Relaxed structures from a DFT study of the N-terminated rock-salt TiN(111) / hcp Ru(0001) junction

They can include metastable forms and reference structures, such as a clean host or a free molecule. Learned potentials proposed many of the starting structures, and made any amorphous part.

The stack (N35Ru45Ti28), relaxed in r2SCAN under constraints:
108
Lattice="8.0153 0 0 -4.0077 6.9415 0 0 0 33" pbc="T T F"
N 0 0 6.5
N 5.153 0.992 6.5
N 2.29 1.983 6.5
N -0.573 2.975 6.5
N 4.58 3.967 6.5
N 1.718 4.958 6.5
N -1.145 5.95 6.5
Ti 1.718 0.331 7.712
Ti 6.87 1.322 7.712
Ti 4.008 2.314 7.712
Ti 1.145 3.305 7.712
Ti -1.718 4.297 7.712
Ti 3.435 5.289 7.712
Ti 0.573 6.28 7.712
N 3.435 0.661 8.924
N 0.573 1.653 8.924
N 5.725 2.644 8.924
N 2.863 3.636 8.924
N 0 4.628 8.924
N -2.863 5.619 8.924
N 2.29 6.611 8.924
Ti 0 0 10.136
Ti 5.153 0.992 10.136
Ti 2.29 1.983 10.136
Ti -0.573 2.975 10.136
Ti 4.58 3.967 10.136
Ti 1.718 4.958 10.136
Ti -1.145 5.95 10.136
N 1.718 0.33 11.348
N 6.882 1.32 11.341
N 4.001 2.304 11.341
N 1.152 3.303 11.34
N -1.722 4.308 11.341
N 3.434 5.296 11.34
N 0.567 6.276 11.34
Ti 5.726 2.644 12.524
Ti 2.882 3.649 12.543
Ti 0.003 4.604 12.543
Ti 2.269 6.62 12.543
Ti 3.438 0.648 12.575
Ti 0.583 1.661 12.574
Ti -2.874 5.624 12.574
N 1.718 4.958 13.732
N 0.012 0.004 13.782
N 5.156 1 13.752
N 2.289 1.971 13.782
N -0.582 2.973 13.752
N 4.587 3.959 13.752
N -1.154 5.958 13.782
Ti 6.874 1.312 14.992
Ti 3.998 2.317 14.992
Ti -1.709 4.304 14.991
Ti 1.176 3.304 15.08
Ti 3.422 5.315 15.08
Ti 0.557 6.255 15.082
Ti 1.719 0.33 15.226
N 2.899 3.66 15.951
N 0.004 4.584 15.952
N 2.251 6.629 15.951
N 3.482 0.699 16.107
N 0.517 1.673 16.108
N -2.852 5.56 16.107
N 5.726 2.644 16.303
Ru 4.376 1.833 17.762
Ru -0.911 1.877 17.763
Ru -2.313 4.223 17.762
Ru 1.671 1.874 17.88
Ru 3.008 4.146 17.894
Ru 0.373 4.247 17.893
Ru -3.602 6.46 17.88
Ru -0.93 6.542 17.879
Ru 1.776 6.48 17.894
Ru 1.719 0.331 19.949
Ru 4.394 0.332 19.94
Ru 7.061 0.358 19.942
Ru 0.38 2.646 19.941
Ru 3.08 2.631 19.942
Ru 5.726 2.644 19.947
Ru -0.976 4.942 19.942
Ru 4.391 4.955 19.94
Ru 1.719 4.958 19.979
Ru -0.954 1.879 22.103
Ru 1.718 1.874 22.095
Ru 4.397 1.87 22.103
Ru -2.293 4.183 22.103
Ru 0.384 4.19 22.112
Ru 3.053 4.186 22.112
Ru -3.625 6.5 22.096
Ru -0.951 6.501 22.095
Ru 1.721 6.499 22.112
Ru 1.719 0.327 24.245
Ru 4.391 0.327 24.245
Ru 7.063 0.327 24.245
Ru 0.383 2.64 24.245
Ru 3.055 2.64 24.245
Ru 5.727 2.64 24.245
Ru -0.953 4.954 24.245
Ru 1.719 4.954 24.245
Ru 4.391 4.954 24.245
Ru -0.953 1.869 26.389
Ru 1.719 1.869 26.389
Ru 4.391 1.869 26.389
Ru -2.289 4.183 26.389
Ru 0.383 4.183 26.389
Ru 3.055 4.183 26.389
Ru -3.624 6.497 26.389
Ru -0.953 6.497 26.389
Ru 1.719 6.497 26.389

The stack (N35Ru45Ti28), relaxed in r2SCAN under constraints:
108
Lattice="8.0153 0 0 -4.0077 6.9415 0 0 0 33" pbc="T T F"
N 0 0 6.5
N 5.153 0.992 6.5
N 2.29 1.983 6.5
N -0.573 2.975 6.5
N 4.58 3.967 6.5
N 1.718 4.958 6.5
N -1.145 5.95 6.5
Ti 1.718 0.331 7.712
Ti 6.87 1.322 7.712
Ti 4.008 2.314 7.712
Ti 1.145 3.305 7.712
Ti -1.718 4.297 7.712
Ti 3.435 5.289 7.712
Ti 0.573 6.28 7.712
N 3.435 0.661 8.924
N 0.573 1.653 8.924
N 5.725 2.644 8.924
N 2.863 3.636 8.924
N 0 4.628 8.924
N -2.863 5.619 8.924
N 2.29 6.611 8.924
Ti 0 0 10.136
Ti 5.153 0.992 10.136
Ti 2.29 1.983 10.136
Ti -0.573 2.975 10.136
Ti 4.58 3.967 10.136
Ti 1.718 4.958 10.136
Ti -1.145 5.95 10.136
N 1.721 0.329 11.344
N 6.874 1.316 11.339
N 4.006 2.312 11.344
N 1.149 3.311 11.339
N -1.724 4.298 11.339
N 3.435 5.289 11.343
N 0.573 6.283 11.344
Ti 0.575 1.662 12.543
Ti 5.734 2.638 12.544
Ti -0.008 4.624 12.544
Ti 3.436 0.661 12.572
Ti 2.869 3.626 12.554
Ti -2.856 5.629 12.554
Ti 2.28 6.61 12.554
N 0.015 0.007 13.746
N 4.58 3.95 13.746
N 1.704 4.966 13.746
N 5.144 0.999 13.778
N 2.288 1.971 13.778
N -0.572 2.975 13.755
N -1.133 5.953 13.778
Ti 6.893 1.313 15.027
Ti 1.142 3.328 15.026
Ti -1.735 4.282 15.029
Ti 1.699 0.351 15.086
Ti 4.035 2.32 15.087
Ti 3.436 5.288 15.086
Ti 0.566 6.253 15.088
N 2.871 3.644 15.949
N -2.874 5.621 15.949
N 2.295 6.599 15.949
N 0.568 1.673 16.103
N 5.746 2.638 16.102
N -0.014 4.612 16.103
N 3.435 0.659 16.273
Ru 2.039 1.398 17.769
Ru 4.775 1.5 17.765
Ru -0.514 6.014 17.764
Ru -0.529 1.438 17.892
Ru -1.919 3.7 17.892
Ru 0.734 3.771 17.891
Ru 3.364 3.754 17.892
Ru -3.218 5.99 17.892
Ru 2.145 6.115 17.892
Ru 0.778 0.656 19.939
Ru 3.437 0.657 19.915
Ru 4.764 2.96 19.938
Ru 0.758 5.297 19.936
Ru 6.087 0.666 19.953
Ru -0.572 2.971 19.959
Ru 2.103 2.95 19.952
Ru -1.89 5.298 19.952
Ru 3.436 5.285 19.969
Ru -0.569 1.426 22.093
Ru 2.101 1.422 22.101
Ru 4.765 1.432 22.102
Ru -1.911 3.741 22.093
Ru 0.764 3.746 22.094
Ru 3.432 3.745 22.112
Ru -3.243 6.052 22.111
Ru -0.567 6.06 22.101
Ru 2.103 6.058 22.112
Ru 0.764 0.661 24.245
Ru 3.436 0.661 24.245
Ru 6.107 0.661 24.245
Ru -0.572 2.975 24.245
Ru 2.1 2.975 24.245
Ru 4.772 2.975 24.245
Ru -1.908 5.289 24.245
Ru 0.764 5.289 24.245
Ru 3.436 5.289 24.245
Ru -0.572 1.433 26.39
Ru 2.1 1.433 26.39
Ru 4.772 1.433 26.39
Ru -1.908 3.746 26.39
Ru 0.764 3.746 26.39
Ru 3.436 3.746 26.39
Ru -3.244 6.06 26.39
Ru -0.572 6.06 26.39
Ru 2.1 6.06 26.39

The stack (N35Ru45Ti28), relaxed in r2SCAN under constraints:
108
Lattice="8.0153 0 0 -4.0077 6.9415 0 0 0 33" pbc="T T F"
N 0 0 6.5
N 5.153 0.992 6.5
N 2.29 1.983 6.5
N -0.573 2.975 6.5
N 4.58 3.967 6.5
N 1.718 4.958 6.5
N -1.145 5.95 6.5
Ti 1.718 0.331 7.712
Ti 6.87 1.322 7.712
Ti 4.008 2.314 7.712
Ti 1.145 3.305 7.712
Ti -1.718 4.297 7.712
Ti 3.435 5.289 7.712
Ti 0.573 6.28 7.712
N 3.435 0.661 8.924
N 0.573 1.653 8.924
N 5.725 2.644 8.924
N 2.863 3.636 8.924
N 0 4.628 8.924
N -2.863 5.619 8.924
N 2.29 6.611 8.924
Ti 0 0 10.136
Ti 5.153 0.992 10.136
Ti 2.29 1.983 10.136
Ti -0.573 2.975 10.136
Ti 4.58 3.967 10.136
Ti 1.718 4.958 10.136
Ti -1.145 5.95 10.136
N 1.72 0.327 11.34
N 6.87 1.32 11.344
N 4.01 2.317 11.34
N 1.142 3.306 11.341
N -1.717 4.297 11.341
N 3.434 5.29 11.344
N 0.575 6.28 11.344
Ti 3.437 0.668 12.549
Ti 5.728 2.639 12.548
Ti 2.856 3.632 12.549
Ti 0.005 4.631 12.548
Ti -2.866 5.62 12.548
Ti 0.58 1.648 12.55
Ti 2.291 6.611 12.567
N -0.569 2.96 13.744
N 4.567 3.971 13.744
N -1.134 5.959 13.744
N 8.011 0.005 13.775
N 5.151 0.985 13.776
N 2.29 1.983 13.768
N 1.724 4.959 13.776
Ti 1.732 0.328 15.049
Ti 4.004 2.326 15.047
Ti 1.137 3.294 15.049
Ti 6.887 1.333 15.081
Ti -1.717 4.296 15.062
Ti 3.437 5.269 15.08
Ti 0.555 6.288 15.079
N 5.743 2.654 15.953
N -0.017 4.638 15.953
N -2.863 5.598 15.952
N 3.436 0.662 16.114
N 0.575 1.652 16.113
N 2.863 3.634 16.112
N 2.291 6.609 16.208
Ru 4.914 0.422 17.743
Ru 7.643 0.492 17.741
Ru 2.331 5.033 17.742
Ru 2.334 0.416 17.896
Ru 0.915 2.729 17.897
Ru 3.627 2.802 17.897
Ru 6.24 2.771 17.898
Ru -0.367 5.009 17.898
Ru 5.007 5.111 17.897
Ru 6.309 1.192 19.914
Ru 3.606 5.84 19.914
Ru 0.966 5.857 19.914
Ru 0.953 1.202 19.956
Ru 3.636 1.214 19.957
Ru -0.374 3.527 19.975
Ru 2.284 3.532 19.956
Ru 4.961 3.52 19.975
Ru -1.72 5.844 19.974
Ru 2.295 0.438 22.116
Ru 4.968 0.442 22.087
Ru 7.634 0.435 22.087
Ru 0.952 2.751 22.116
Ru 3.627 2.759 22.116
Ru 6.299 2.751 22.104
Ru -0.378 5.069 22.105
Ru 2.287 5.071 22.087
Ru 4.961 5.069 22.104
Ru 0.956 1.208 24.245
Ru 3.627 1.208 24.245
Ru 6.299 1.208 24.245
Ru -0.38 3.521 24.245
Ru 2.291 3.521 24.245
Ru 4.963 3.521 24.245
Ru -1.716 5.835 24.245
Ru 0.956 5.835 24.245
Ru 3.627 5.835 24.245
Ru 2.292 0.436 26.39
Ru 4.963 0.436 26.39
Ru 7.635 0.436 26.39
Ru 0.956 2.75 26.39
Ru 3.627 2.75 26.39
Ru 6.299 2.75 26.39
Ru -0.38 5.064 26.39
Ru 2.291 5.064 26.39
Ru 4.963 5.064 26.39

The stack (N35Ru45Ti28), relaxed in r2SCAN under constraints:
108
Lattice="8.0153 0 0 -4.0077 6.9415 0 0 0 33" pbc="T T F"
N 0 0 6.5
N 5.153 0.992 6.5
N 2.29 1.983 6.5
N -0.573 2.975 6.5
N 4.58 3.967 6.5
N 1.718 4.958 6.5
N -1.145 5.95 6.5
Ti 1.718 0.331 7.712
Ti 6.87 1.322 7.712
Ti 4.008 2.314 7.712
Ti 1.145 3.305 7.712
Ti -1.718 4.297 7.712
Ti 3.435 5.289 7.712
Ti 0.573 6.28 7.712
N 3.435 0.661 8.924
N 0.573 1.653 8.924
N 5.725 2.644 8.924
N 2.863 3.636 8.924
N 0 4.628 8.924
N -2.863 5.619 8.924
N 2.29 6.611 8.924
Ti 0 0 10.136
Ti 5.153 0.992 10.136
Ti 2.29 1.983 10.136
Ti -0.573 2.975 10.136
Ti 4.58 3.967 10.136
Ti 1.718 4.958 10.136
Ti -1.145 5.95 10.136
N 1.722 0.335 11.343
N 6.869 1.328 11.343
N 4.009 2.308 11.343
N 1.141 3.302 11.343
N -1.712 4.295 11.343
N 3.436 5.288 11.337
N 0.568 6.281 11.343
Ti 2.861 3.637 12.533
Ti -2.861 5.616 12.533
Ti 2.294 6.612 12.532
Ti 3.436 0.661 12.562
Ti 0.569 1.647 12.566
Ti 5.723 2.65 12.565
Ti 0.008 4.626 12.565
N 0.005 0.008 13.754
N 5.163 0.982 13.761
N 2.294 1.996 13.762
N -0.572 2.975 13.782
N 4.586 3.958 13.754
N 1.708 4.957 13.753
N -1.158 5.946 13.761
Ti 3.436 5.288 14.969
Ti 1.702 0.309 15.087
Ti 6.839 1.307 15.075
Ti 3.998 2.338 15.088
Ti 1.174 3.284 15.077
Ti -1.712 4.332 15.074
Ti 0.6 6.276 15.087
N 3.436 0.66 15.934
N 0.553 1.645 16.092
N 5.732 2.664 16.092
N 2.877 3.675 16.058
N 0.016 4.614 16.093
N -2.903 5.611 16.059
N 2.317 6.579 16.058
Ru -0.571 2.975 17.435
Ru 6.114 0.581 17.89
Ru 0.789 0.698 17.907
Ru 3.437 0.661 17.924
Ru 4.796 2.934 17.905
Ru 2.167 3.018 17.888
Ru -1.976 5.325 17.888
Ru 0.721 5.29 17.906
Ru 3.438 5.288 17.882
Ru 0.752 2.215 19.963
Ru 3.432 2.203 19.987
Ru 6.125 2.21 19.964
Ru -0.574 4.499 19.963
Ru 2.093 4.513 19.955
Ru 4.78 4.512 19.955
Ru -1.902 6.826 19.987
Ru 0.767 6.836 19.986
Ru 3.438 6.839 19.956
Ru 0.765 0.664 22.121
Ru 3.437 0.661 22.131
Ru 6.112 0.659 22.121
Ru -0.571 2.975 22.11
Ru 2.102 2.978 22.122
Ru 4.775 2.973 22.121
Ru -1.909 5.287 22.122
Ru 0.762 5.287 22.121
Ru 3.437 5.289 22.107
Ru 0.765 2.207 24.263
Ru 3.437 2.207 24.263
Ru 6.109 2.207 24.263
Ru -0.571 4.521 24.263
Ru 2.101 4.521 24.263
Ru 4.773 4.521 24.263
Ru -1.906 6.835 24.263
Ru 0.765 6.835 24.263
Ru 3.437 6.835 24.263
Ru 0.765 0.664 26.408
Ru 3.437 0.664 26.408
Ru 6.109 0.664 26.408
Ru -0.571 2.978 26.408
Ru 2.101 2.978 26.408
Ru 4.773 2.978 26.408
Ru -1.906 5.292 26.408
Ru 0.765 5.292 26.408
Ru 3.437 5.292 26.408

The stack (N35Ru44Ti28), relaxed in r2SCAN under constraints:
107
Lattice="8.0153 0 0 -4.0077 6.9415 0 0 0 33" pbc="T T F"
N 0 0 6.5
N 5.153 0.992 6.5
N 2.29 1.983 6.5
N -0.573 2.975 6.5
N 4.58 3.967 6.5
N 1.718 4.958 6.5
N -1.145 5.95 6.5
Ti 1.718 0.331 7.712
Ti 6.87 1.322 7.712
Ti 4.008 2.314 7.712
Ti 1.145 3.305 7.712
Ti -1.718 4.297 7.712
Ti 3.435 5.289 7.712
Ti 0.573 6.28 7.712
N 3.435 0.661 8.924
N 0.573 1.653 8.924
N 5.725 2.644 8.924
N 2.863 3.636 8.924
N 0 4.628 8.924
N -2.863 5.619 8.924
N 2.29 6.611 8.924
Ti 0 0 10.136
Ti 5.153 0.992 10.136
Ti 2.29 1.983 10.136
Ti -0.573 2.975 10.136
Ti 4.58 3.967 10.136
Ti 1.718 4.958 10.136
Ti -1.145 5.95 10.136
N 1.728 0.328 11.341
N 6.865 1.317 11.341
N 4.012 2.314 11.339
N 1.142 3.314 11.342
N -1.718 4.306 11.34
N 3.431 5.286 11.341
N 0.571 6.277 11.345
Ti 0.577 1.646 12.528
Ti 5.738 2.667 12.538
Ti 2.862 3.619 12.542
Ti -2.883 5.626 12.549
Ti 3.452 0.673 12.568
Ti -0.008 4.631 12.574
Ti 2.284 6.606 12.563
N 2.282 1.973 13.745
N 4.587 3.97 13.729
N 0.003 0.003 13.751
N 5.144 0.985 13.766
N -0.563 2.973 13.751
N 1.711 4.964 13.769
N -1.137 5.953 13.783
Ti 1.734 0.315 15.026
Ti 6.85 1.328 14.969
Ti 1.146 3.303 15.02
Ti 4.029 2.306 15.063
Ti -1.697 4.329 15.118
Ti 3.432 5.288 15.07
Ti 0.55 6.258 15.22
N 2.88 3.603 15.915
N 5.74 2.67 15.951
N -2.876 5.626 15.992
N 3.359 0.656 16.117
N 0.055 4.59 16.103
N 2.322 6.653 16.087
N 0.507 1.674 16.236
Ru 7.096 0.922 17.745
Ru 0.421 3.309 17.739
Ru 1.784 1.035 17.79
Ru 1.798 5.608 17.838
Ru 4.397 0.955 17.852
Ru 5.739 3.203 17.876
Ru 3.105 3.337 17.867
Ru 4.513 5.563 17.883
Ru 0.431 1.739 19.923
Ru 3.117 1.733 19.924
Ru 5.808 1.72 19.932
Ru 1.739 4.039 19.906
Ru -0.902 4.074 19.895
Ru 0.421 6.344 19.917
Ru -2.205 6.38 19.896
Ru 3.102 6.366 19.918
Ru 4.451 4.055 19.953
Ru -0.901 5.593 22.038
Ru 1.774 0.971 22.076
Ru 4.446 0.959 22.066
Ru 7.122 0.962 22.066
Ru 0.428 3.28 22.068
Ru 3.107 3.282 22.07
Ru 5.78 3.278 22.082
Ru 1.774 5.589 22.062
Ru 4.452 5.594 22.077
Ru 0.438 1.732 24.207
Ru 3.109 1.732 24.207
Ru 5.781 1.732 24.207
Ru -0.898 4.046 24.207
Ru 1.774 4.046 24.207
Ru 4.445 4.046 24.207
Ru -2.234 6.359 24.207
Ru 0.438 6.359 24.207
Ru 3.109 6.359 24.207
Ru 1.774 0.961 26.352
Ru 4.445 0.961 26.352
Ru 7.117 0.961 26.352
Ru 0.438 3.274 26.352
Ru 3.109 3.274 26.352
Ru 5.781 3.274 26.352
Ru -0.898 5.588 26.352
Ru 1.774 5.588 26.352
Ru 4.445 5.588 26.352

One of the parted halves (N35Ti28), relaxed in r2SCAN with the first 28 atoms held:
63
Lattice="8.0153 0 0 -4.0077 6.9415 0 0 0 33" pbc="T T F"
N 0 0 6.5
N 5.153 0.992 6.5
N 2.29 1.983 6.5
N -0.573 2.975 6.5
N 4.58 3.967 6.5
N 1.718 4.958 6.5
N -1.145 5.95 6.5
Ti 1.718 0.331 7.712
Ti 6.87 1.322 7.712
Ti 4.008 2.314 7.712
Ti 1.145 3.305 7.712
Ti -1.718 4.297 7.712
Ti 3.435 5.289 7.712
Ti 0.573 6.28 7.712
N 3.435 0.661 8.924
N 0.573 1.653 8.924
N 5.725 2.644 8.924
N 2.863 3.636 8.924
N 0 4.628 8.924
N -2.863 5.619 8.924
N 2.29 6.611 8.924
Ti 0 0 10.136
Ti 5.153 0.992 10.136
Ti 2.29 1.983 10.136
Ti -0.573 2.975 10.136
Ti 4.58 3.967 10.136
Ti 1.718 4.958 10.136
Ti -1.145 5.95 10.136
N 1.718 0.331 11.355
N 6.87 1.323 11.354
N 4.007 2.314 11.355
N 1.145 3.306 11.355
N -1.718 4.297 11.355
N 3.435 5.289 11.355
N 0.572 6.281 11.355
Ti 3.434 0.661 12.592
Ti 0.571 1.652 12.589
Ti 5.724 2.643 12.59
Ti 2.862 3.635 12.591
Ti 0 4.627 12.591
Ti -2.863 5.619 12.591
Ti 2.29 6.611 12.589
N 0 0 13.701
N 5.152 0.992 13.701
N 2.29 1.984 13.701
N -0.573 2.975 13.702
N 4.58 3.967 13.701
N 1.717 4.958 13.702
N -1.145 5.95 13.701
Ti 1.718 0.33 15.245
Ti 6.871 1.322 15.245
Ti 4.008 2.313 15.246
Ti 1.145 3.305 15.245
Ti -1.717 4.296 15.245
Ti 3.435 5.288 15.245
Ti 0.573 6.28 15.245
N 3.435 0.661 15.976
N 0.573 1.652 15.975
N 5.726 2.644 15.976
N 2.863 3.636 15.976
N 0 4.627 15.976
N -2.862 5.619 15.975
N 2.29 6.611 15.975

One of the parted halves (Ru45), relaxed in r2SCAN with the first 18 atoms held:
45
Lattice="8.0153 0 0 -4.0077 6.9415 0 0 0 33" pbc="T T F"
Ru 1.719 0.327 24.245
Ru 4.391 0.327 24.245
Ru 7.063 0.327 24.245
Ru 0.383 2.64 24.245
Ru 3.055 2.64 24.245
Ru 5.727 2.64 24.245
Ru -0.953 4.954 24.245
Ru 1.719 4.954 24.245
Ru 4.391 4.954 24.245
Ru -0.953 1.869 26.389
Ru 1.719 1.869 26.389
Ru 4.391 1.869 26.389
Ru -2.289 4.183 26.389
Ru 0.383 4.183 26.389
Ru 3.055 4.183 26.389
Ru -3.624 6.497 26.389
Ru -0.953 6.497 26.389
Ru 1.719 6.497 26.389
Ru -0.952 1.872 17.871
Ru 1.719 1.872 17.871
Ru 4.391 1.872 17.871
Ru -2.289 4.186 17.871
Ru 0.383 4.186 17.871
Ru 3.055 4.185 17.871
Ru -3.625 6.5 17.871
Ru -0.953 6.499 17.872
Ru 1.719 6.499 17.871
Ru 1.719 0.328 19.941
Ru 4.391 0.327 19.941
Ru 7.063 0.327 19.941
Ru 0.383 2.641 19.941
Ru 3.055 2.641 19.941
Ru 5.727 2.641 19.941
Ru -0.953 4.955 19.941
Ru 1.719 4.955 19.941
Ru 4.391 4.955 19.941
Ru -0.953 1.875 22.101
Ru 1.719 1.875 22.101
Ru 4.391 1.875 22.101
Ru -2.289 4.189 22.101
Ru 0.383 4.189 22.101
Ru 3.055 4.189 22.101
Ru -3.624 6.503 22.101
Ru -0.953 6.503 22.101
Ru 1.719 6.503 22.101
